Relaxed structures from a DFT study of the reaction Si3H8(g) → Si2H5* + SiH3* (dissociative adsorption) at the two atoms of one dimer (bare Si and bare Si) on otherwise H-covered Si(001)-2×1

They can include metastable forms and reference structures, such as a clean host or a free molecule. Learned potentials proposed many of the starting structures, and made any amorphous part.

A slab (H54Si115), relaxed in r2SCAN+rVV10 with the first 64 atoms held:
169
Lattice="15.3748 0 0 0 15.3748 0 0 0 27.5" pbc="T T F"
H 1.922 0.789 6
H 5.766 0.789 6
H 9.609 0.789 6
H 13.453 0.789 6
H 1.922 3.055 6
H 5.766 3.055 6
H 9.609 3.055 6
H 13.453 3.055 6
H 1.922 4.633 6
H 5.766 4.633 6
H 9.609 4.633 6
H 13.453 4.633 6
H 1.922 6.899 6
H 5.766 6.899 6
H 9.609 6.899 6
H 13.453 6.899 6
H 1.922 8.476 6
H 5.766 8.476 6
H 9.609 8.476 6
H 13.453 8.476 6
H 1.922 10.742 6
H 5.766 10.742 6
H 9.609 10.742 6
H 13.453 10.742 6
H 1.922 12.32 6
H 5.766 12.32 6
H 9.609 12.32 6
H 13.453 12.32 6
H 1.922 14.586 6
H 5.766 14.586 6
H 9.609 14.586 6
H 13.453 14.586 6
Si 1.922 1.922 6.968
Si 5.766 1.922 6.968
Si 9.609 1.922 6.968
Si 13.453 1.922 6.968
Si 1.922 5.766 6.968
Si 5.766 5.766 6.968
Si 9.609 5.766 6.968
Si 13.453 5.766 6.968
Si 1.922 9.609 6.968
Si 5.766 9.609 6.968
Si 9.609 9.609 6.968
Si 13.453 9.609 6.968
Si 1.922 13.453 6.968
Si 5.766 13.453 6.968
Si 9.609 13.453 6.968
Si 13.453 13.453 6.968
Si 0 1.922 8.327
Si 3.844 1.922 8.327
Si 7.687 1.922 8.327
Si 11.531 1.922 8.327
Si 0 5.766 8.327
Si 3.844 5.766 8.327
Si 7.687 5.766 8.327
Si 11.531 5.766 8.327
Si 0 9.609 8.327
Si 3.844 9.609 8.327
Si 7.687 9.609 8.327
Si 11.531 9.609 8.327
Si 0 13.453 8.327
Si 3.844 13.453 8.327
Si 7.687 13.453 8.327
Si 11.531 13.453 8.327
Si 3.878 0 9.685
Si 7.656 0 9.685
Si 11.564 0 9.684
Si 15.342 0 9.682
Si 3.874 3.844 9.684
Si 7.653 3.842 9.681
Si 11.566 3.843 9.683
Si 15.336 3.845 9.688
Si 3.875 7.687 9.684
Si 7.661 7.687 9.685
Si 11.57 7.687 9.684
Si 15.341 7.688 9.686
Si 3.873 11.531 9.684
Si 7.653 11.532 9.681
Si 11.567 11.532 9.682
Si 15.337 11.529 9.688
Si 9.608 3.836 10.949
Si 9.61 11.539 10.947
Si 1.921 0.002 10.957
Si 1.919 3.845 10.959
Si 1.922 7.689 10.961
Si 9.616 7.685 10.958
Si 1.92 11.529 10.96
Si 9.611 15.372 10.96
Si 5.768 -0.001 11.127
Si 13.454 0.001 11.124
Si 5.765 3.842 11.124
Si 13.448 3.852 11.136
Si 5.768 7.688 11.119
Si 13.455 7.686 11.132
Si 5.764 11.534 11.123
Si 13.448 11.522 11.135
Si 1.922 1.923 12.274
Si 9.615 1.92 12.271
Si 1.919 5.767 12.277
Si 9.648 5.755 12.267
Si 1.922 9.609 12.281
Si 9.655 9.617 12.259
Si 1.919 13.454 12.271
Si 9.612 13.45 12.275
Si 5.768 1.922 12.529
Si 13.453 1.922 12.524
Si 5.763 5.769 12.521
Si 13.431 5.773 12.546
Si 5.759 9.607 12.52
Si 13.431 9.601 12.544
Si 5.768 13.451 12.531
Si 13.45 13.453 12.523
Si 7.806 5.734 13.742
Si 7.808 9.644 13.723
Si 0.108 1.923 13.767
Si 3.736 1.922 13.767
Si 7.803 1.92 13.764
Si 11.425 1.927 13.767
Si 0.102 5.768 13.767
Si 3.736 5.765 13.77
Si 11.408 5.845 13.811
Si 11.41 9.527 13.809
Si 0.1 9.606 13.766
Si 3.737 9.613 13.78
Si 7.801 13.448 13.773
Si 11.425 13.445 13.768
Si 0.105 13.455 13.764
Si 3.732 13.457 13.763
Si 8.709 7.692 14.667
Si 0.716 0.001 14.985
Si 3.124 0.001 14.986
Si 8.413 -0.001 14.987
Si 10.821 -0.001 14.983
Si 0.715 3.847 14.986
Si 3.125 3.843 14.987
Si 8.438 3.834 14.982
Si 10.847 3.866 14.976
Si 0.712 7.688 14.99
Si 3.119 7.685 14.986
Si 0.707 11.531 14.982
Si 3.113 11.541 14.986
Si 8.441 11.527 14.985
Si 10.849 11.503 14.975
Si 10.997 7.687 15.283
H 7.87 7.971 16.205
H 0.183 -0.001 16.38
H 7.877 0.003 16.381
H 11.352 -0.001 16.379
H 0.186 3.843 16.382
H 3.662 3.844 16.381
H 7.871 3.844 16.366
H 11.357 3.837 16.38
H 0.189 7.688 16.388
H 3.647 7.672 16.387
H 0.179 11.535 16.379
H 7.885 11.487 16.373
H 11.356 11.528 16.38
H 3.634 11.56 16.386
H 3.661 15.373 16.38
H 6.217 6.26 16.612
H 5.37 9.849 16.939
Si 7.072 7.245 17.321
H 9.573 5.378 17.931
Si 5.863 9.088 18.112
Si 8.722 6.319 18.694
H 4.723 8.633 18.946
H 6.773 9.935 18.92
H 9.533 7.433 19.238
H 8.042 5.606 19.805

A slab (H54Si115), relaxed in r2SCAN+rVV10 with the first 64 atoms held:
169
Lattice="15.3748 0 0 0 15.3748 0 0 0 27.5" pbc="T T F"
H 1.922 0.789 6
H 5.766 0.789 6
H 9.609 0.789 6
H 13.453 0.789 6
H 1.922 3.055 6
H 5.766 3.055 6
H 9.609 3.055 6
H 13.453 3.055 6
H 1.922 4.633 6
H 5.766 4.633 6
H 9.609 4.633 6
H 13.453 4.633 6
H 1.922 6.899 6
H 5.766 6.899 6
H 9.609 6.899 6
H 13.453 6.899 6
H 1.922 8.476 6
H 5.766 8.476 6
H 9.609 8.476 6
H 13.453 8.476 6
H 1.922 10.742 6
H 5.766 10.742 6
H 9.609 10.742 6
H 13.453 10.742 6
H 1.922 12.32 6
H 5.766 12.32 6
H 9.609 12.32 6
H 13.453 12.32 6
H 1.922 14.586 6
H 5.766 14.586 6
H 9.609 14.586 6
H 13.453 14.586 6
Si 1.922 1.922 6.968
Si 5.766 1.922 6.968
Si 9.609 1.922 6.968
Si 13.453 1.922 6.968
Si 1.922 5.766 6.968
Si 5.766 5.766 6.968
Si 9.609 5.766 6.968
Si 13.453 5.766 6.968
Si 1.922 9.609 6.968
Si 5.766 9.609 6.968
Si 9.609 9.609 6.968
Si 13.453 9.609 6.968
Si 1.922 13.453 6.968
Si 5.766 13.453 6.968
Si 9.609 13.453 6.968
Si 13.453 13.453 6.968
Si 0 1.922 8.327
Si 3.844 1.922 8.327
Si 7.687 1.922 8.327
Si 11.531 1.922 8.327
Si 0 5.766 8.327
Si 3.844 5.766 8.327
Si 7.687 5.766 8.327
Si 11.531 5.766 8.327
Si 0 9.609 8.327
Si 3.844 9.609 8.327
Si 7.687 9.609 8.327
Si 11.531 9.609 8.327
Si 0 13.453 8.327
Si 3.844 13.453 8.327
Si 7.687 13.453 8.327
Si 11.531 13.453 8.327
Si 3.877 0 9.684
Si 7.656 0 9.683
Si 11.567 0 9.682
Si 15.343 0.001 9.683
Si 3.874 3.844 9.684
Si 7.653 3.843 9.681
Si 11.567 3.843 9.683
Si 15.337 3.845 9.687
Si 3.875 7.688 9.684
Si 7.661 7.687 9.685
Si 11.568 7.687 9.686
Si 15.339 7.687 9.686
Si 3.874 11.531 9.684
Si 7.652 11.532 9.681
Si 11.565 11.531 9.684
Si 15.337 11.53 9.686
Si 9.609 3.838 10.949
Si 1.923 0.001 10.958
Si 9.612 0 10.954
Si 1.92 3.845 10.959
Si 1.921 7.687 10.959
Si 9.614 7.686 10.963
Si 1.919 11.531 10.958
Si 9.606 11.535 10.951
Si 5.767 -0.001 11.126
Si 13.456 0.002 11.124
Si 5.764 3.842 11.122
Si 13.449 3.853 11.135
Si 5.769 7.688 11.121
Si 13.455 7.687 11.134
Si 5.765 11.533 11.124
Si 13.449 11.524 11.133
Si 1.922 1.923 12.274
Si 9.617 1.92 12.268
Si 1.919 5.767 12.277
Si 9.646 5.755 12.27
Si 1.918 9.609 12.274
Si 9.648 9.615 12.273
Si 1.922 13.453 12.274
Si 9.613 13.454 12.268
Si 5.766 1.921 12.526
Si 13.453 1.924 12.526
Si 5.76 5.767 12.521
Si 13.432 5.772 12.547
Si 5.762 9.608 12.523
Si 13.435 9.604 12.543
Si 5.768 13.452 12.53
Si 13.455 13.454 12.521
Si 7.801 5.73 13.743
Si 7.804 9.645 13.749
Si 0.109 1.923 13.767
Si 3.735 1.922 13.767
Si 7.802 1.917 13.756
Si 11.425 1.93 13.768
Si 0.103 5.769 13.768
Si 3.735 5.766 13.771
Si 11.409 5.842 13.813
Si 11.415 9.538 13.809
Si 0.103 9.608 13.766
Si 3.733 9.612 13.767
Si 0.109 13.453 13.767
Si 3.736 13.454 13.768
Si 7.803 13.451 13.766
Si 11.426 13.452 13.758
Si 8.688 7.684 14.695
Si 0.718 0.001 14.986
Si 3.126 0.001 14.987
Si 8.413 0 14.983
Si 10.821 0.001 14.98
Si 0.716 3.847 14.986
Si 3.125 3.843 14.988
Si 8.43 3.828 14.98
Si 10.839 3.867 14.979
Si 0.716 7.689 14.989
Si 3.124 7.691 14.984
Si 0.715 11.529 14.985
Si 3.124 11.533 14.987
Si 8.444 11.541 14.992
Si 10.854 11.517 14.97
Si 10.994 7.693 15.27
H 7.764 7.79 16.204
H 0.184 0 16.381
H 3.662 0.002 16.381
H 7.875 0.003 16.377
H 0.185 3.842 16.382
H 3.661 3.842 16.383
H 7.862 3.823 16.362
H 11.344 3.839 16.386
H 0.189 7.689 16.386
H 3.661 7.699 16.378
H 0.184 11.532 16.381
H 3.661 11.53 16.381
H 7.885 11.524 16.378
H 11.381 11.563 16.367
H 11.353 15.371 16.376
H 8.923 5.936 17.279
Si 8.242 7.217 17.582
H 9.839 9.947 17.59
H 5.364 5.881 17.737
Si 6.151 6.821 18.574
Si 9.613 8.848 18.555
H 5.423 8.104 18.719
H 10.885 8.241 19.003
H 8.883 9.384 19.736
H 6.38 6.227 19.916

A slab (H54Si115), relaxed in r2SCAN+rVV10 with the first 64 atoms held:
169
Lattice="15.3748 0 0 0 15.3748 0 0 0 27.5" pbc="T T F"
H 1.922 0.789 6
H 5.766 0.789 6
H 9.609 0.789 6
H 13.453 0.789 6
H 1.922 3.055 6
H 5.766 3.055 6
H 9.609 3.055 6
H 13.453 3.055 6
H 1.922 4.633 6
H 5.766 4.633 6
H 9.609 4.633 6
H 13.453 4.633 6
H 1.922 6.899 6
H 5.766 6.899 6
H 9.609 6.899 6
H 13.453 6.899 6
H 1.922 8.476 6
H 5.766 8.476 6
H 9.609 8.476 6
H 13.453 8.476 6
H 1.922 10.742 6
H 5.766 10.742 6
H 9.609 10.742 6
H 13.453 10.742 6
H 1.922 12.32 6
H 5.766 12.32 6
H 9.609 12.32 6
H 13.453 12.32 6
H 1.922 14.586 6
H 5.766 14.586 6
H 9.609 14.586 6
H 13.453 14.586 6
Si 1.922 1.922 6.968
Si 5.766 1.922 6.968
Si 9.609 1.922 6.968
Si 13.453 1.922 6.968
Si 1.922 5.766 6.968
Si 5.766 5.766 6.968
Si 9.609 5.766 6.968
Si 13.453 5.766 6.968
Si 1.922 9.609 6.968
Si 5.766 9.609 6.968
Si 9.609 9.609 6.968
Si 13.453 9.609 6.968
Si 1.922 13.453 6.968
Si 5.766 13.453 6.968
Si 9.609 13.453 6.968
Si 13.453 13.453 6.968
Si 0 1.922 8.327
Si 3.844 1.922 8.327
Si 7.687 1.922 8.327
Si 11.531 1.922 8.327
Si 0 5.766 8.327
Si 3.844 5.766 8.327
Si 7.687 5.766 8.327
Si 11.531 5.766 8.327
Si 0 9.609 8.327
Si 3.844 9.609 8.327
Si 7.687 9.609 8.327
Si 11.531 9.609 8.327
Si 0 13.453 8.327
Si 3.844 13.453 8.327
Si 7.687 13.453 8.327
Si 11.531 13.453 8.327
Si 3.878 0 9.685
Si 7.656 0 9.685
Si 11.564 0.001 9.683
Si 15.342 0 9.682
Si 3.875 3.844 9.684
Si 7.652 3.842 9.68
Si 11.565 3.843 9.683
Si 15.337 3.844 9.685
Si 3.876 7.688 9.684
Si 7.661 7.688 9.685
Si 11.568 7.687 9.684
Si 15.341 7.688 9.685
Si 3.875 11.531 9.685
Si 7.653 11.532 9.682
Si 11.565 11.532 9.683
Si 15.337 11.529 9.687
Si 9.606 3.837 10.949
Si 1.922 0.001 10.957
Si 9.611 0.001 10.96
Si 1.919 3.843 10.956
Si 1.922 7.689 10.959
Si 9.615 7.69 10.96
Si 1.92 11.529 10.959
Si 9.608 11.537 10.95
Si 5.768 0.001 11.128
Si 13.454 0 11.123
Si 5.766 3.841 11.124
Si 13.45 3.849 11.131
Si 5.769 7.69 11.122
Si 13.456 7.687 11.13
Si 5.765 11.532 11.126
Si 13.448 11.522 11.134
Si 1.922 1.922 12.274
Si 9.614 1.923 12.275
Si 1.918 5.765 12.272
Si 9.649 5.759 12.265
Si 1.921 9.609 12.28
Si 9.648 9.619 12.27
Si 1.92 13.454 12.272
Si 9.615 13.453 12.272
Si 5.769 1.924 12.533
Si 13.453 1.921 12.524
Si 5.763 5.769 12.521
Si 13.436 5.769 12.536
Si 5.762 9.607 12.528
Si 13.431 9.601 12.542
Si 5.767 13.452 12.53
Si 13.45 13.453 12.521
Si 7.806 5.733 13.743
Si 7.807 9.639 13.749
Si 0.108 1.923 13.766
Si 3.735 1.922 13.768
Si 7.803 1.925 13.773
Si 11.427 1.927 13.768
Si 0.102 5.766 13.763
Si 3.733 5.763 13.763
Si 11.417 5.838 13.796
Si 11.412 9.524 13.809
Si 0.099 9.605 13.764
Si 3.734 9.611 13.78
Si 11.426 13.444 13.768
Si 0.105 13.455 13.762
Si 3.732 13.455 13.765
Si 7.802 13.454 13.765
Si 8.713 7.685 14.688
Si 0.715 0 14.984
Si 3.123 0.001 14.986
Si 8.414 0 14.987
Si 0.715 3.846 14.984
Si 3.123 3.844 14.986
Si 8.445 3.842 14.99
Si 10.853 3.87 14.974
Si 0.711 7.685 14.986
Si 3.118 7.681 14.982
Si 0.703 11.53 14.98
Si 3.109 11.54 14.986
Si 8.443 11.541 14.983
Si 10.85 11.503 14.975
Si 10.823 15.373 14.983
Si 11.015 7.671 15.27
H 7.76 7.545 16.189
H 0.182 -0.001 16.379
H 0.184 3.844 16.38
H 3.662 3.849 16.379
H 11.367 3.848 16.377
H 7.89 3.872 16.379
H 0.185 7.684 16.384
H 3.651 7.66 16.378
H 0.175 11.534 16.377
H 7.89 11.537 16.373
H 11.355 11.533 16.382
H 3.624 11.56 16.388
H 3.659 15.373 16.38
H 7.878 15.372 16.382
H 11.353 15.373 16.379
H 5.498 9.834 16.553
H 9.112 9.221 17.337
Si 8.005 8.261 17.556
Si 5.985 9.404 17.886
H 9.695 5.695 18.3
H 4.98 8.535 18.543
H 6.258 10.59 18.735
Si 8.597 6.463 18.931
H 7.4 5.606 19.11
H 9.027 6.999 20.246

A slab (H54Si115), relaxed in r2SCAN+rVV10 with the first 64 atoms held:
169
Lattice="15.3748 0 0 0 15.3748 0 0 0 27.5" pbc="T T F"
H 1.922 0.789 6
H 5.766 0.789 6
H 9.609 0.789 6
H 13.453 0.789 6
H 1.922 3.055 6
H 5.766 3.055 6
H 9.609 3.055 6
H 13.453 3.055 6
H 1.922 4.633 6
H 5.766 4.633 6
H 9.609 4.633 6
H 13.453 4.633 6
H 1.922 6.899 6
H 5.766 6.899 6
H 9.609 6.899 6
H 13.453 6.899 6
H 1.922 8.476 6
H 5.766 8.476 6
H 9.609 8.476 6
H 13.453 8.476 6
H 1.922 10.742 6
H 5.766 10.742 6
H 9.609 10.742 6
H 13.453 10.742 6
H 1.922 12.32 6
H 5.766 12.32 6
H 9.609 12.32 6
H 13.453 12.32 6
H 1.922 14.586 6
H 5.766 14.586 6
H 9.609 14.586 6
H 13.453 14.586 6
Si 1.922 1.922 6.968
Si 5.766 1.922 6.968
Si 9.609 1.922 6.968
Si 13.453 1.922 6.968
Si 1.922 5.766 6.968
Si 5.766 5.766 6.968
Si 9.609 5.766 6.968
Si 13.453 5.766 6.968
Si 1.922 9.609 6.968
Si 5.766 9.609 6.968
Si 9.609 9.609 6.968
Si 13.453 9.609 6.968
Si 1.922 13.453 6.968
Si 5.766 13.453 6.968
Si 9.609 13.453 6.968
Si 13.453 13.453 6.968
Si 0 1.922 8.327
Si 3.844 1.922 8.327
Si 7.687 1.922 8.327
Si 11.531 1.922 8.327
Si 0 5.766 8.327
Si 3.844 5.766 8.327
Si 7.687 5.766 8.327
Si 11.531 5.766 8.327
Si 0 9.609 8.327
Si 3.844 9.609 8.327
Si 7.687 9.609 8.327
Si 11.531 9.609 8.327
Si 0 13.453 8.327
Si 3.844 13.453 8.327
Si 7.687 13.453 8.327
Si 11.531 13.453 8.327
Si 3.876 0 9.684
Si 7.654 0.001 9.683
Si 11.564 0 9.684
Si 15.342 0 9.684
Si 3.876 3.844 9.686
Si 7.649 3.842 9.68
Si 11.563 3.843 9.683
Si 15.342 3.843 9.683
Si 3.875 7.687 9.686
Si 7.654 7.689 9.683
Si 11.565 7.688 9.684
Si 15.343 7.688 9.685
Si 3.878 11.53 9.686
Si 7.656 11.53 9.685
Si 11.566 11.531 9.684
Si 15.344 11.531 9.685
Si 9.603 3.837 10.949
Si 1.922 0.001 10.958
Si 9.609 0 10.956
Si 1.921 3.845 10.96
Si 1.921 7.689 10.962
Si 9.608 7.688 10.956
Si 1.923 11.53 10.961
Si 9.613 11.53 10.958
Si 5.766 0.001 11.124
Si 13.454 0 11.126
Si 5.765 3.845 11.129
Si 13.453 3.843 11.123
Si 5.765 7.687 11.126
Si 13.454 7.689 11.126
Si 5.768 11.529 11.129
Si 13.455 11.531 11.127
Si 1.921 1.923 12.275
Si 9.608 1.921 12.273
Si 1.918 5.767 12.277
Si 9.597 5.758 12.257
Si 1.921 9.609 12.282
Si 9.618 9.608 12.275
Si 1.923 13.454 12.274
Si 9.609 13.453 12.27
Si 5.765 1.922 12.528
Si 13.453 1.922 12.527
Si 5.765 5.768 12.532
Si 13.452 5.765 12.522
Si 5.77 9.604 12.532
Si 13.457 9.611 12.531
Si 5.767 13.455 12.525
Si 13.455 13.453 12.527
Si 11.409 5.762 13.733
Si 0.109 1.922 13.768
Si 3.734 1.923 13.768
Si 7.797 1.923 13.767
Si 11.421 1.924 13.766
Si 0.104 5.765 13.771
Si 3.732 5.766 13.77
Si 7.801 5.768 13.77
Si 0.109 9.613 13.781
Si 3.738 9.607 13.773
Si 7.808 9.604 13.766
Si 11.428 9.607 13.774
Si 0.112 13.453 13.768
Si 3.737 13.455 13.765
Si 7.796 13.454 13.764
Si 11.421 13.456 13.762
Si 0.719 0.001 14.987
Si 3.127 0.001 14.987
Si 8.405 0 14.986
Si 10.814 0.001 14.985
Si 0.715 3.844 14.99
Si 3.124 3.844 14.989
Si 8.407 3.844 14.987
Si 10.815 3.851 14.978
Si 0.714 7.685 14.992
Si 3.122 7.687 14.992
Si 8.422 7.687 15.002
Si 10.836 7.672 14.989
Si 0.729 11.537 14.993
Si 3.135 11.534 14.986
Si 8.401 11.532 14.983
Si 10.807 11.536 14.982
H 0.184 -0.001 16.381
H 3.663 0.001 16.381
H 11.35 -0.001 16.378
H 0.18 3.841 16.384
H 3.66 3.845 16.383
H 7.874 3.839 16.382
H 11.356 3.861 16.37
H 0.184 7.679 16.389
H 3.645 7.683 16.389
H 3.671 11.538 16.38
H 7.867 11.533 16.378
H 0.212 11.554 16.392
H 11.329 11.562 16.379
H 7.87 15.373 16.38
H 13.612 10.004 16.825
H 12.918 6.357 16.893
Si 11.862 7.392 17.085
Si 7.623 7.762 17.197
H 6.17 8.078 17.207
H 7.837 6.466 17.89
H 8.346 8.825 17.946
Si 12.893 9.313 17.927
H 10.884 6.85 18.069
H 11.892 10.244 18.504
H 13.874 8.951 18.984

A slab (H54Si115), relaxed in r2SCAN+rVV10 with the first 64 atoms held:
169
Lattice="15.3748 0 0 0 15.3748 0 0 0 27.5" pbc="T T F"
H 1.922 0.789 6
H 5.766 0.789 6
H 9.609 0.789 6
H 13.453 0.789 6
H 1.922 3.055 6
H 5.766 3.055 6
H 9.609 3.055 6
H 13.453 3.055 6
H 1.922 4.633 6
H 5.766 4.633 6
H 9.609 4.633 6
H 13.453 4.633 6
H 1.922 6.899 6
H 5.766 6.899 6
H 9.609 6.899 6
H 13.453 6.899 6
H 1.922 8.476 6
H 5.766 8.476 6
H 9.609 8.476 6
H 13.453 8.476 6
H 1.922 10.742 6
H 5.766 10.742 6
H 9.609 10.742 6
H 13.453 10.742 6
H 1.922 12.32 6
H 5.766 12.32 6
H 9.609 12.32 6
H 13.453 12.32 6
H 1.922 14.586 6
H 5.766 14.586 6
H 9.609 14.586 6
H 13.453 14.586 6
Si 1.922 1.922 6.968
Si 5.766 1.922 6.968
Si 9.609 1.922 6.968
Si 13.453 1.922 6.968
Si 1.922 5.766 6.968
Si 5.766 5.766 6.968
Si 9.609 5.766 6.968
Si 13.453 5.766 6.968
Si 1.922 9.609 6.968
Si 5.766 9.609 6.968
Si 9.609 9.609 6.968
Si 13.453 9.609 6.968
Si 1.922 13.453 6.968
Si 5.766 13.453 6.968
Si 9.609 13.453 6.968
Si 13.453 13.453 6.968
Si 0 1.922 8.327
Si 3.844 1.922 8.327
Si 7.687 1.922 8.327
Si 11.531 1.922 8.327
Si 0 5.766 8.327
Si 3.844 5.766 8.327
Si 7.687 5.766 8.327
Si 11.531 5.766 8.327
Si 0 9.609 8.327
Si 3.844 9.609 8.327
Si 7.687 9.609 8.327
Si 11.531 9.609 8.327
Si 0 13.453 8.327
Si 3.844 13.453 8.327
Si 7.687 13.453 8.327
Si 11.531 13.453 8.327
Si 3.877 0 9.685
Si 7.655 -0.001 9.683
Si 11.567 0 9.682
Si 15.344 -0.001 9.682
Si 3.874 3.844 9.685
Si 7.651 3.843 9.681
Si 11.563 3.844 9.685
Si 15.338 3.845 9.685
Si 3.876 7.687 9.685
Si 7.661 7.687 9.687
Si 11.567 7.687 9.687
Si 15.34 7.687 9.685
Si 3.873 11.531 9.683
Si 7.652 11.532 9.681
Si 11.566 11.531 9.683
Si 15.338 11.53 9.686
Si 9.608 11.536 10.949
Si 1.923 0 10.958
Si 9.611 -0.001 10.952
Si 1.919 3.845 10.959
Si 9.604 3.841 10.953
Si 1.921 7.687 10.959
Si 9.614 7.687 10.966
Si 1.919 11.53 10.959
Si 5.767 0.002 11.126
Si 5.765 3.842 11.125
Si 13.45 3.85 11.131
Si 5.77 7.686 11.124
Si 13.455 7.687 11.133
Si 5.764 11.534 11.122
Si 13.45 11.524 11.133
Si 13.457 15.372 11.122
Si 1.922 1.922 12.274
Si 9.611 1.919 12.265
Si 1.917 5.766 12.277
Si 9.64 5.759 12.28
Si 1.918 9.609 12.275
Si 9.643 9.619 12.271
Si 1.922 13.452 12.274
Si 9.616 13.454 12.267
Si 5.768 1.923 12.531
Si 13.457 1.919 12.518
Si 5.76 5.765 12.528
Si 13.438 5.769 12.541
Si 5.758 9.609 12.52
Si 13.436 9.604 12.542
Si 5.766 13.453 12.526
Si 13.454 13.451 12.525
Si 7.797 9.651 13.744
Si 0.109 1.922 13.767
Si 3.735 1.922 13.769
Si 7.805 1.922 13.766
Si 11.427 1.918 13.75
Si 7.797 5.723 13.764
Si 0.103 5.768 13.77
Si 3.731 5.765 13.771
Si 11.418 5.823 13.802
Si 11.414 9.545 13.803
Si 0.104 9.607 13.768
Si 3.732 9.61 13.769
Si 11.425 13.446 13.766
Si 0.109 13.452 13.767
Si 3.735 13.453 13.768
Si 7.802 13.458 13.756
Si 8.665 7.694 14.701
Si 0.717 0 14.986
Si 3.126 0 14.987
Si 8.414 -0.001 14.983
Si 10.822 -0.001 14.978
Si 0.713 3.845 14.987
Si 3.122 3.842 14.989
Si 8.449 3.825 14.999
Si 10.86 3.847 14.97
Si 0.717 7.689 14.991
Si 3.125 7.688 14.989
Si 0.716 11.529 14.987
Si 3.124 11.532 14.988
Si 8.431 11.55 14.983
Si 10.84 11.512 14.98
Si 10.976 7.682 15.223
H 7.884 7.644 16.277
H 0.183 0 16.381
H 3.661 0 16.381
H 11.356 0.006 16.372
H 0.18 3.841 16.382
H 3.659 3.844 16.383
H 7.891 3.832 16.385
H 11.403 3.788 16.359
H 0.189 7.691 16.388
H 3.667 7.688 16.381
H 0.183 11.531 16.382
H 3.662 11.531 16.381
H 7.864 11.55 16.365
H 11.35 11.538 16.385
H 7.877 15.37 16.376
H 9.126 9.492 17.264
H 9.89 5.366 17.479
H 13.135 6.497 17.478
Si 8.58 8.158 17.595
H 12.403 8.723 18.157
Si 10.084 6.547 18.357
Si 12.308 7.27 18.436
H 7.341 8.334 18.409
H 9.589 6.157 19.714
H 12.838 7.024 19.809
